Relaxed point defects in CsNdTe2 (R-3m)

Each is one defect in a periodic cell, named by the atoms that it adds and removes. Nearby atoms may have rearranged, and its site needn't be the most stable one. Unless it was free, the lattice is the bulk crystal's, which may come from another functional.

Cs in place of one Te atom (Cs13Nd12Te23, charge +3), relaxed in r2SCAN:
48
Lattice="-9.3297 2.6933 -8.9423 -2.3324 -9.4264 -8.9423 -11.6621 1.3466 8.9423" pbc="T T T"
Cs -11.65 -6.72 -17.861
Te -13.869 -5.435 -15.018
Nd -11.636 -3.533 -13.784
Cs -11.68 -6.643 -11.73
Te -13.861 -2.761 -11.685
Te -9.475 -2.754 -11.656
Te -7.132 -6.798 -11.645
Cs -18.646 -5.341 -8.959
Cs -4.695 -5.4 -8.935
Cs -11.634 -1.31 -8.912
Cs -7.047 -1.344 -8.932
Cs -14.176 -5.256 -8.729
Cs -9.169 -5.281 -8.719
Te -14.276 -0.15 -6.354
Te -9.302 -8.089 -6.187
Te -11.666 -3.99 -6.184
Te -21.093 -4.084 -6.094
Te -16.409 -4.037 -6.132
Te -6.933 -3.985 -6.145
Te -9.324 0.157 -6.062
Nd -12.091 1.111 -4.818
Nd -6.583 1.144 -4.8
Nd -11.621 -6.696 -4.46
Nd -6.965 -6.721 -4.464
Nd -9.318 -2.652 -4.454
Nd -16.24 -6.719 -4.39
Nd -14.065 -2.757 -4.409
Nd -18.721 -2.712 -4.383
Nd -4.642 -2.667 -4.367
Nd -16.431 1.337 -4.416
Te -11.641 -1.221 -2.774
Te -13.882 2.679 -2.782
Te -13.965 -5.381 -2.667
Te -9.301 -5.36 -2.743
Te -16.369 -1.354 -2.686
Te -2.306 -1.321 -2.667
Te -6.996 -1.201 -2.731
Te -18.648 2.733 -2.669
Cs -13.912 0.079 -0.178
Cs -7.103 -4.098 -0.104
Cs -11.625 -4.022 -0.022
Cs -4.629 0.023 0.032
Cs -9.324 -0.186 0.2
Te -13.971 -2.361 2.574
Te -16.067 1.238 2.598
Te -9.38 -2.742 2.8
Te -11.639 1.377 2.753
Nd -11.616 -1.253 4.544

Cs in place of one Nd atom (Cs13Nd11Te24, charge -2), loosely relaxed in r2SCAN:
48
Lattice="-9.3297 2.6933 -8.9423 -2.3324 -9.4264 -8.9423 -11.6621 1.3466 8.9423" pbc="T T T"
Nd -11.653 -4.054 -13.419
Te -7.05 -6.717 -11.679
Te -13.921 -2.69 -11.658
Te -9.34 -2.749 -11.682
Te -11.663 -6.737 -11.633
Cs -18.681 -5.391 -9.006
Cs -11.606 -1.191 -9.015
Cs -13.969 -5.386 -8.886
Cs -9.372 -5.412 -8.876
Cs -4.826 -5.356 -8.876
Cs -7.049 -1.506 -8.876
Cs -16.154 -1.25 -8.874
Te -9.022 -8.227 -6.343
Te -20.986 -4.04 -6.26
Te -16.345 -4.026 -6.261
Te -11.633 -3.706 -6.341
Te -4.613 -8.098 -6.212
Te -7.012 -4.048 -6.167
Te -13.951 0.022 -6.177
Te -9.317 0.051 -6.212
Nd -16.331 -6.72 -4.509
Cs -11.66 -6.735 -4.473
Nd -18.676 -2.706 -4.495
Nd -13.99 -2.7 -4.473
Nd -4.663 -2.695 -4.475
Nd -16.327 1.351 -4.474
Nd -11.641 1.356 -4.454
Nd -7.003 1.358 -4.476
Nd -6.99 -6.748 -4.438
Nd -9.338 -2.682 -4.435
Te -16.366 -1.37 -2.77
Te -2.316 -1.344 -2.781
Te -11.664 -1.323 -2.685
Te -6.952 -1.288 -2.715
Te -13.972 2.679 -2.687
Te -14.297 -5.24 -2.604
Te -9.032 -5.22 -2.574
Te -18.683 2.354 -2.606
Cs -13.95 -8.058 -0.073
Cs -11.674 -4.06 -0.064
Cs -14.165 -0.101 -0.078
Cs -4.501 -0.032 -0.072
Cs -9.314 0.019 0.057
Te -11.955 1.177 2.57
Te -14.034 -2.752 2.709
Te -9.322 -2.72 2.679
Te -16.395 1.34 2.709
Nd -11.648 -1.362 4.43

Nd in place of one Te atom (Cs12Nd13Te23, charge +1, atomic moments summing to 0.8 μB), loosely relaxed in r2SCAN:
48
Lattice="-9.3297 2.6933 -8.9423 -2.3324 -9.4264 -8.9423 -11.6621 1.3466 8.9423" pbc="T T T"
Cs -11.656 -6.727 -17.852
Te -13.823 -5.492 -14.908
Nd -11.746 -3.492 -13.528
Nd -11.421 -6.616 -12.885
Te -7.029 -6.77 -11.628
Te -9.374 -2.702 -11.625
Te -14.047 -2.623 -11.599
Cs -18.718 -5.354 -8.899
Cs -4.661 -5.41 -8.901
Cs -14.038 -5.339 -8.928
Cs -11.653 -1.296 -8.895
Cs -7.014 -1.335 -8.902
Cs -9.296 -5.37 -8.847
Te -14.193 -0.114 -6.309
Te -9.299 -8.09 -6.201
Te -16.386 -4.056 -6.187
Te -11.653 -4.008 -6.2
Te -6.991 -4.037 -6.188
Te -21.083 -4.087 -6.058
Te -9.338 0.195 -5.981
Nd -6.564 1.008 -4.598
Nd -16.252 -6.746 -4.461
Nd -11.635 -6.719 -4.483
Nd -14.06 -2.771 -4.454
Nd -12.073 1.11 -4.507
Nd -16.428 1.328 -4.453
Nd -6.986 -6.725 -4.418
Nd -18.696 -2.715 -4.425
Nd -9.313 -2.688 -4.42
Nd -4.632 -2.672 -4.441
Te -13.977 -5.409 -2.701
Te -9.343 -5.393 -2.718
Te -16.359 -1.367 -2.699
Te -11.695 -1.426 -2.706
Te -6.959 -1.421 -2.66
Te -2.303 -1.328 -2.702
Te -18.673 2.716 -2.699
Te -14.083 2.702 -2.703
Cs -13.892 0.057 -0.156
Cs -11.663 -4.106 0.043
Cs -7.121 -4.108 -0.021
Cs -9.309 -0.065 0.015
Cs -4.615 -0.013 0.047
Te -13.95 -2.442 2.556
Te -16.084 1.255 2.559
Te -11.617 1.374 2.704
Te -9.377 -2.736 2.757
Nd -11.639 -1.275 4.48

Nd in place of one Te atom (Cs12Nd13Te23, charge +3, atomic moments summing to 0.9 μB), loosely relaxed in r2SCAN:
48
Lattice="-9.3297 2.6933 -8.9423 -2.3324 -9.4264 -8.9423 -11.6621 1.3466 8.9423" pbc="T T T"
Te -13.704 -5.502 -14.904
Nd -11.7 -5.434 -12.097
Te -13.679 -2.877 -11.828
Te -9.636 -2.879 -11.78
Te -7.166 -6.791 -11.583
Cs -4.71 -5.386 -8.99
Cs -18.714 -5.393 -8.894
Cs -16.336 -1.457 -8.918
Cs -11.658 -1.365 -8.892
Cs -7.035 -1.424 -8.927
Cs -9.298 2.584 -8.906
Cs -9.229 -5.381 -8.712
Cs -14.154 -5.348 -8.73
Te -9.296 -8.13 -6.173
Te -11.677 -4.074 -6.161
Te -6.898 -4.064 -6.157
Te -14.08 -0.115 -6.232
Te -9.309 -0.116 -6.178
Te -16.436 -4.082 -6.119
Te -21.225 -4.21 -5.913
Nd -2.255 -5.989 -5.381
Nd -11.777 1.054 -4.588
Nd -6.961 -6.769 -4.484
Nd -6.903 1.053 -4.486
Nd -16.359 1.302 -4.455
Nd -16.335 -6.741 -4.357
Nd -11.627 -6.746 -4.411
Nd -14.047 -2.793 -4.405
Nd -9.307 -2.783 -4.43
Nd -18.71 -2.747 -4.385
Nd -4.635 -2.632 -4.428
Te -13.845 2.705 -2.808
Te -9.238 -5.463 -2.695
Te -16.388 -1.378 -2.705
Te -11.661 -1.413 -2.713
Te -2.321 -1.373 -2.656
Te -18.625 2.655 -2.674
Te -13.987 -5.437 -2.64
Te -6.978 -1.45 -2.627
Cs -14.005 0.276 -0.238
Cs -11.583 -4.057 -0.049
Cs -9.357 -0.038 0.068
Cs -4.596 -0.02 0.086
Te -13.979 -1.977 2.399
Te -16.295 1.356 2.728
Te -9.403 -2.768 2.795
Te -11.65 1.416 2.795
Nd -11.617 -1.202 4.503

Nd in place of one Te atom (Cs12Nd13Te23, charge +5), relaxed in r2SCAN:
48
Lattice="-9.3297 2.6933 -8.9423 -2.3324 -9.4264 -8.9423 -11.6621 1.3466 8.9423" pbc="T T T"
Te -13.807 -5.485 -14.91
Nd -11.602 -3.3 -13.624
Nd -11.688 -6.732 -13.253
Te -13.91 -2.776 -11.67
Te -7.025 -6.78 -11.615
Te -9.387 -2.696 -11.624
Cs -18.624 -5.399 -8.93
Cs -4.662 -5.367 -8.911
Cs -6.986 -1.355 -8.91
Cs -11.675 -1.336 -8.918
Cs -14.108 -5.307 -8.794
Cs -9.245 -5.338 -8.802
Te -14.38 -0.225 -6.381
Te -9.289 -8.098 -6.187
Te -11.657 -3.997 -6.187
Te -16.431 -4.075 -6.135
Te -6.964 -4.019 -6.129
Te -21.172 -4.146 -5.93
Te -9.32 0.218 -5.947
Nd -12.327 0.958 -4.726
Nd -6.334 1.028 -4.662
Nd -11.643 -6.723 -4.487
Nd -16.17 -6.739 -4.378
Nd -7.075 -6.702 -4.423
Nd -14.079 -2.832 -4.429
Nd -9.343 -2.78 -4.417
Nd -16.486 1.341 -4.43
Nd -18.602 -2.661 -4.322
Nd -4.668 -2.699 -4.34
Te -11.663 -1.303 -2.78
Te -13.947 2.675 -2.784
Te -9.347 -5.4 -2.706
Te -16.324 -1.344 -2.67
Te -2.33 -1.344 -2.666
Te -7.019 -1.248 -2.721
Te -18.632 2.748 -2.65
Te -13.933 -5.395 -2.649
Cs -13.852 0.088 -0.181
Cs -7.151 -4.134 -0.072
Cs -11.653 -4.01 0.012
Cs -4.661 -0.018 0.025
Cs -9.323 -0.136 0.146
Te -13.966 -2.293 2.59
Te -15.978 1.173 2.598
Te -11.622 1.372 2.74
Te -9.411 -2.766 2.808
Nd -11.587 -1.204 4.564
Cs -11.661 1.342 8.913

Nd in place of one Te atom (Cs12Nd13Te23, charge -1), loosely relaxed in r2SCAN:
48
Lattice="-9.3297 2.6933 -8.9423 -2.3324 -9.4264 -8.9423 -11.6621 1.3466 8.9423" pbc="T T T"
Te -13.838 -5.48 -14.982
Nd -11.473 -3.742 -13.562
Nd -13.076 -5.933 -11.938
Te -13.926 -2.778 -11.712
Te -7.037 -6.735 -11.624
Te -9.217 -2.591 -11.622
Cs -9.335 -5.326 -8.968
Cs -11.623 -1.44 -8.982
Cs -18.615 -5.427 -8.924
Cs -4.64 -5.431 -8.915
Cs -9.28 2.645 -8.893
Cs -14.137 -5.24 -8.629
Te -9.312 -8.078 -6.262
Te -14.08 -0.155 -6.334
Te -9.272 -0.115 -6.27
Te -11.621 -4.063 -6.178
Te -20.892 -4.037 -6.219
Te -6.969 -4.05 -6.223
Te -16.351 -4.047 -6.132
Nd -11.775 1.041 -4.617
Nd -7.043 -6.706 -4.488
Nd -9.293 -2.707 -4.461
Nd -4.623 -2.72 -4.462
Nd -16.228 1.349 -4.493
Nd -7.075 1.365 -4.458
Nd -11.646 -6.765 -4.44
Nd -16.353 -6.747 -4.407
Nd -18.632 -2.651 -4.429
Nd -13.955 -2.722 -4.414
Te -13.882 2.705 -2.795
Te -13.971 -5.434 -2.671
Te -9.305 -5.422 -2.704
Te -11.615 -1.476 -2.665
Te -2.298 -1.364 -2.696
Te -16.263 -1.333 -2.684
Te -6.964 -1.339 -2.698
Te -18.585 2.681 -2.701
Cs -13.885 0.13 -0.073
Cs -11.623 -4.081 0.036
Cs -7.056 -4.086 -0.048
Cs -18.554 -0.006 0.022
Cs -9.336 0.025 -0.036
Cs -4.594 -0.011 0.034
Te -13.94 -2.509 2.602
Te -9.287 -2.682 2.723
Te -16.335 1.375 2.767
Te -11.645 1.38 2.763
Nd -11.595 -1.322 4.469

Nd in place of one Te atom (Cs12Nd13Te23, charge -3, atomic moments summing to 1.1 μB), relaxed in r2SCAN:
48
Lattice="-9.3297 2.6933 -8.9423 -2.3324 -9.4264 -8.9423 -11.6621 1.3466 8.9423" pbc="T T T"
Nd -11.66 -4.23 -13.465
Te -13.991 -2.718 -11.672
Te -7.007 -6.714 -11.646
Te -9.322 -2.713 -11.65
Nd -11.825 -6.758 -11.289
Cs -18.614 -5.424 -8.982
Cs -11.701 -1.41 -8.981
Cs -9.187 -5.308 -8.859
Cs -14.14 -5.271 -8.807
Te -4.737 -8.039 -6.39
Te -9.328 -0.086 -6.374
Te -20.918 -4.007 -6.337
Te -14.021 -0.018 -6.294
Te -9.338 -8.078 -6.229
Te -11.661 -4.051 -6.23
Te -16.344 -4.023 -6.201
Te -6.976 -4.032 -6.231
Nd -11.581 1.391 -4.628
Nd -16.386 -6.729 -4.472
Nd -11.661 -6.736 -4.465
Nd -6.945 -6.748 -4.487
Nd -18.686 -2.703 -4.463
Nd -9.316 -2.651 -4.484
Nd -4.658 -2.696 -4.47
Nd -13.943 -2.644 -4.474
Nd -16.254 1.361 -4.473
Nd -7.172 1.445 -4.491
Te -13.996 -5.376 -2.732
Te -9.31 -5.381 -2.721
Te -16.288 -1.328 -2.731
Te -11.625 -1.299 -2.719
Te -7.008 -1.345 -2.732
Te -2.334 -1.347 -2.695
Te -18.644 2.682 -2.733
Te -13.917 2.703 -2.717
Cs -13.978 -8.075 -0.018
Cs -16.312 -3.99 -0.021
Cs -11.666 -3.99 -0.039
Cs -7.006 -4.049 -0.034
Cs -18.609 -0.015 -0.02
Cs -13.958 0.023 -0.003
Cs -4.739 -0.002 -0.042
Cs -9.296 -0.164 0.1
Te -13.993 -2.693 2.703
Te -9.317 -2.703 2.727
Te -16.335 1.344 2.71
Te -11.662 1.346 2.724
Nd -11.684 -1.401 4.469

Nd in place of one Te atom (Cs12Nd13Te23, charge +2, atomic moments summing to 1.4 μB), loosely relaxed in r2SCAN:
48
Lattice="-9.3297 2.6933 -8.9423 -2.3324 -9.4264 -8.9423 -11.6621 1.3466 8.9423" pbc="T T T"
Cs -11.665 -6.734 -17.845
Te -13.812 -5.493 -14.89
Nd -11.691 -3.482 -13.567
Nd -11.487 -6.636 -12.819
Te -7.024 -6.777 -11.623
Te -13.992 -2.653 -11.638
Te -9.376 -2.694 -11.624
Cs -18.708 -5.354 -8.913
Cs -4.656 -5.408 -8.902
Cs -14.07 -5.34 -8.892
Cs -11.643 -1.297 -8.89
Cs -7.011 -1.327 -8.903
Cs -9.276 -5.357 -8.84
Te -14.232 -0.134 -6.335
Te -9.3 -8.094 -6.212
Te -16.401 -4.065 -6.177
Te -11.657 -4.01 -6.209
Te -6.977 -4.029 -6.177
Te -21.105 -4.106 -6.033
Te -9.332 0.209 -5.951
Nd -6.528 1.04 -4.63
Nd -12.115 1.086 -4.564
Nd -11.635 -6.72 -4.487
Nd -14.066 -2.78 -4.456
Nd -16.439 1.33 -4.454
Nd -16.234 -6.743 -4.441
Nd -7.004 -6.732 -4.442
Nd -18.679 -2.706 -4.401
Nd -9.33 -2.7 -4.441
Nd -4.646 -2.682 -4.422
Te -13.969 -5.406 -2.697
Te -9.333 -5.39 -2.732
Te -16.356 -1.364 -2.698
Te -11.691 -1.414 -2.725
Te -6.958 -1.363 -2.694
Te -2.315 -1.337 -2.7
Te -18.664 2.724 -2.69
Te -14.066 2.702 -2.723
Cs -13.886 0.063 -0.163
Cs -11.658 -4.099 0.03
Cs -7.128 -4.116 -0.028
Cs -9.326 -0.09 0.052
Cs -4.613 -0.007 0.052
Te -13.958 -2.42 2.564
Te -16.07 1.241 2.56
Te -11.622 1.37 2.717
Te -9.39 -2.744 2.767
Nd -11.623 -1.26 4.502

Nd in place of one Te atom (Cs12Nd13Te23, charge +4, atomic moments summing to 0.5 μB), relaxed in r2SCAN:
48
Lattice="-9.3297 2.6933 -8.9423 -2.3324 -9.4264 -8.9423 -11.6621 1.3466 8.9423" pbc="T T T"
Te -13.712 -5.51 -14.904
Nd -11.703 -5.463 -12.263
Te -9.672 -2.952 -11.778
Te -13.654 -2.935 -11.834
Te -7.131 -6.796 -11.576
Cs -4.706 -5.375 -8.979
Cs -18.691 -5.385 -8.914
Cs -16.376 -1.474 -8.945
Cs -11.624 -1.359 -8.869
Cs -7.064 -1.4 -8.898
Cs -9.3 2.595 -8.912
Cs -9.229 -5.386 -8.704
Cs -14.133 -5.345 -8.721
Te -14.186 -0.168 -6.28
Te -9.303 -8.138 -6.169
Te -16.436 -4.093 -6.114
Te -11.664 -4.047 -6.144
Te -6.898 -4.041 -6.14
Te -9.313 0.069 -5.985
Te -21.232 -4.223 -5.905
Nd -2.253 -5.951 -5.393
Nd -11.998 1.024 -4.654
Nd -6.996 -6.756 -4.491
Nd -6.684 1.025 -4.543
Nd -11.62 -6.737 -4.414
Nd -18.689 -2.753 -4.377
Nd -14.063 -2.816 -4.393
Nd -9.31 -2.743 -4.411
Nd -4.615 -2.663 -4.406
Nd -16.419 1.296 -4.444
Nd -16.28 -6.747 -4.344
Te -13.871 2.716 -2.81
Te -9.243 -5.438 -2.703
Te -16.404 -1.376 -2.694
Te -11.682 -1.366 -2.729
Te -18.633 2.662 -2.66
Te -13.97 -5.436 -2.627
Te -6.952 -1.413 -2.638
Te -2.315 -1.385 -2.645
Cs -13.998 0.269 -0.258
Cs -11.58 -4.034 -0.061
Cs -9.358 -0.082 0.106
Cs -4.606 -0.024 0.082
Te -13.955 -1.968 2.393
Te -16.186 1.306 2.681
Te -9.428 -2.787 2.811
Te -11.638 1.402 2.803
Nd -11.617 -1.202 4.523

Nd in place of one Cs atom (Cs11Nd13Te24, charge +2), relaxed in r2SCAN:
48
Lattice="-9.3297 2.6933 -8.9423 -2.3324 -9.4264 -8.9423 -11.6621 1.3466 8.9423" pbc="T T T"
Nd -11.654 -4.052 -13.57
Te -11.66 -6.732 -11.823
Te -13.983 -2.782 -11.757
Te -7.099 -6.699 -11.732
Te -9.351 -2.8 -11.734
Cs -9.394 -5.426 -8.951
Cs -13.958 -5.455 -8.944
Cs -18.445 -5.392 -8.937
Cs -4.74 -5.264 -8.936
Cs -11.759 -1.541 -8.941
Cs -6.928 -1.472 -8.937
Te -4.504 -8.179 -6.613
Te -21.149 -4.133 -6.617
Te -9.336 0.19 -6.612
Te -6.984 -4.035 -6.221
Te -14.066 -0.043 -6.179
Te -9.424 -8.099 -6.125
Te -16.255 -4.095 -6.124
Te -11.727 -4.116 -6.125
Nd -11.623 1.368 -4.634
Nd -7.002 1.357 -4.626
Nd -7.017 -6.74 -4.535
Nd -18.637 -2.681 -4.521
Nd -9.345 -2.709 -4.534
Nd -13.983 -2.664 -4.412
Nd -4.714 -2.723 -4.434
Nd -16.298 1.343 -4.411
Nd -16.334 -6.742 -4.326
Nd -11.686 -6.749 -4.318
Te -9.256 -5.348 -2.764
Te -11.605 -1.274 -2.813
Te -7.066 -1.296 -2.814
Te -13.903 2.704 -2.815
Te -16.348 -1.358 -2.728
Te -13.986 -5.585 -2.324
Te -2.162 -1.248 -2.307
Te -18.826 2.796 -2.322
Cs -7 -4.043 -0.005
Cs -11.559 -3.852 0.006
Cs -13.934 0.036 0.008
Cs -4.881 0.009 0.002
Cs -9.368 0.064 -0.001
Te -13.976 -2.585 2.795
Te -9.341 -2.606 2.817
Te -16.225 1.306 2.794
Te -11.663 1.345 2.888
Nd -11.671 -1.347 4.616
Nd -11.666 1.352 8.849

Te in place of one Nd atom (Cs23Nd22Te47, charge +1), relaxed in r2SCAN:
92
Lattice="11.6621 12.1196 0 13.9946 -2.6933 8.9423 13.9946 -5.3865 -8.9423" pbc="T T T"
Cs 13.996 -5.376 -8.925
Te 11.653 -4.036 -6.214
Te 16.329 -4.04 -6.214
Te 13.998 0.006 -6.211
Te 18.654 0.003 -6.21
Te 23.33 -0.012 -6.21
Te 20.984 4.042 -6.213
Te 25.656 4.039 -6.215
Nd 9.331 -2.693 -4.469
Nd 13.995 -2.693 -4.474
Nd 18.66 -2.693 -4.471
Nd 23.321 -2.7 -4.469
Nd 11.664 1.344 -4.477
Nd 20.992 1.344 -4.471
Nd 25.657 1.345 -4.468
Nd 16.33 1.351 -4.472
Nd 18.661 5.387 -4.466
Nd 23.323 5.385 -4.471
Nd 27.989 5.387 -4.47
Te 18.666 -5.39 -2.728
Te 23.336 -5.411 -2.717
Te 20.995 -1.352 -2.735
Te 25.653 -1.354 -2.731
Te 6.976 -1.335 -2.714
Te 11.657 -1.343 -2.725
Te 16.323 -1.337 -2.73
Te 9.341 2.712 -2.713
Te 13.987 2.703 -2.714
Te 18.661 2.7 -2.725
Te 23.323 2.692 -2.726
Te 27.997 2.69 -2.726
Te 32.668 2.693 -2.708
Te 16.317 6.742 -2.729
Te 20.987 6.735 -2.725
Te 25.656 6.734 -2.727
Cs 16.343 -4.031 -0.019
Cs 21.001 -4.032 -0.002
Cs 25.665 -4.034 0.001
Cs 30.317 -4.034 0
Cs 4.636 -0.015 0.007
Cs 9.324 -0.008 0.006
Cs 13.993 -0.031 -0.005
Cs 18.668 0.001 -0.007
Cs 23.328 -0.009 -0.001
Cs 27.98 -0.008 0
Cs 32.645 -0.01 0.001
Cs 6.988 4.036 0.006
Cs 16.331 4.046 -0.004
Cs 25.653 4.028 -0.014
Cs 35.016 4.017 0.005
Cs 11.663 4.067 0.006
Cs 21.019 4.053 -0.005
Cs 30.289 4.062 -0.002
Cs 9.313 8.068 0.02
Cs 14.002 8.077 0.017
Cs 18.658 8.079 0.002
Cs 23.315 8.081 -0.015
Te 18.663 -2.69 2.725
Te 23.323 -2.694 2.73
Te 6.995 1.337 2.727
Te 11.67 1.334 2.715
Te 16.314 1.328 2.714
Te 20.998 1.37 2.717
Te 25.655 1.355 2.726
Te 30.311 1.37 2.719
Te 14 5.381 2.728
Te 18.682 5.375 2.717
Te 32.641 5.385 2.709
Te 16.33 9.423 2.728
Te 21 9.415 2.732
Te 13.995 -2.823 2.796
Te 23.428 5.449 2.801
Te 27.881 5.442 2.8
Nd 11.651 -1.32 4.466
Nd 16.342 -1.322 4.469
Nd 21 -1.343 4.466
Nd 13.991 2.694 4.478
Nd 18.65 2.689 4.478
Nd 23.308 2.666 4.472
Nd 28.001 2.661 4.478
Nd 16.325 6.732 4.471
Nd 20.957 6.732 4.481
Te 25.658 6.729 4.469
Nd 30.357 6.734 4.465
Nd 18.658 10.771 4.468
Te 25.656 4.167 6.146
Te 23.437 8.019 6.144
Te 27.886 8.016 6.143
Te 13.995 -0.012 6.216
Te 18.651 -0.024 6.225
Te 16.326 4.04 6.213
Te 20.989 4.036 6.218

One Cs vacancy (Cs22Nd23Te46, charge -1), relaxed in r2SCAN:
91
Lattice="11.6621 12.1196 0 13.9946 -2.6933 8.9423 13.9946 -5.3865 -8.9423" pbc="T T T"
Te 11.676 -4.044 -6.159
Te 16.307 -4.048 -6.166
Te 13.995 -0.002 -6.208
Te 18.645 -0.014 -6.225
Te 23.326 0.017 -6.227
Te 20.987 4.039 -6.208
Te 25.655 4.054 -6.164
Nd 9.341 -2.706 -4.463
Nd 13.993 -2.708 -4.462
Nd 18.637 -2.71 -4.47
Nd 23.321 -2.692 -4.484
Nd 11.663 1.342 -4.47
Nd 16.327 1.338 -4.471
Nd 20.988 1.343 -4.478
Nd 25.66 1.363 -4.465
Nd 18.657 5.393 -4.467
Nd 23.334 5.391 -4.464
Nd 27.974 5.392 -4.464
Te 18.673 -5.393 -2.708
Te 23.327 -5.383 -2.741
Te 25.654 -1.362 -2.72
Te 6.984 -1.34 -2.718
Te 11.655 -1.332 -2.706
Te 16.33 -1.334 -2.704
Te 20.989 -1.35 -2.728
Te 9.328 2.698 -2.73
Te 13.995 2.695 -2.725
Te 18.654 2.693 -2.724
Te 23.31 2.68 -2.707
Te 28.002 2.684 -2.701
Te 32.674 2.696 -2.716
Te 16.311 6.745 -2.722
Te 20.975 6.727 -2.703
Te 25.653 6.734 -2.691
Cs 25.733 -4.173 -0.002
Cs 30.244 -4.173 -0.004
Cs 21.018 -4.053 -0.003
Cs 16.347 -4.042 0
Cs 4.508 0.004 -0.001
Cs 9.301 0.009 -0.003
Cs 13.994 0.016 -0.001
Cs 18.67 0.006 -0.003
Cs 23.336 -0.02 0.001
Cs 27.99 -0.019 0.004
Cs 32.66 -0.007 0.003
Cs 6.991 4.046 -0.003
Cs 20.981 4.034 0.002
Cs 25.657 4.023 0.001
Cs 30.35 4.031 0.003
Cs 35.142 4.035 0
Cs 11.662 4.058 -0.004
Cs 16.315 4.059 -0.001
Cs 18.633 8.093 0.003
Cs 23.303 8.081 -0.001
Cs 9.406 8.212 0.004
Cs 13.918 8.213 0.002
Te 13.998 -2.694 2.691
Te 18.675 -2.686 2.702
Te 23.34 -2.706 2.722
Te 6.977 1.343 2.716
Te 20.996 1.346 2.724
Te 25.656 1.344 2.725
Te 30.322 1.342 2.73
Te 11.649 1.356 2.701
Te 16.34 1.36 2.707
Te 13.997 5.403 2.719
Te 18.662 5.389 2.728
Te 23.321 5.373 2.704
Te 27.996 5.371 2.705
Te 32.667 5.38 2.718
Te 16.324 9.423 2.741
Te 20.978 9.433 2.708
Nd 11.677 -1.353 4.464
Nd 16.316 -1.352 4.464
Nd 20.993 -1.354 4.467
Nd 6.997 -1.347 4.471
Nd 13.991 2.677 4.464
Nd 18.663 2.697 4.477
Nd 23.324 2.701 4.47
Nd 27.988 2.698 4.47
Nd 16.33 6.731 4.484
Nd 21.014 6.749 4.469
Nd 25.658 6.747 4.461
Nd 30.31 6.745 4.462
Te 13.995 -0.014 6.163
Te 18.663 0 6.208
Te 16.325 4.022 6.227
Te 25.656 4.041 6.208
Te 21.007 4.054 6.225
Te 23.344 8.088 6.166
Te 27.976 8.084 6.158
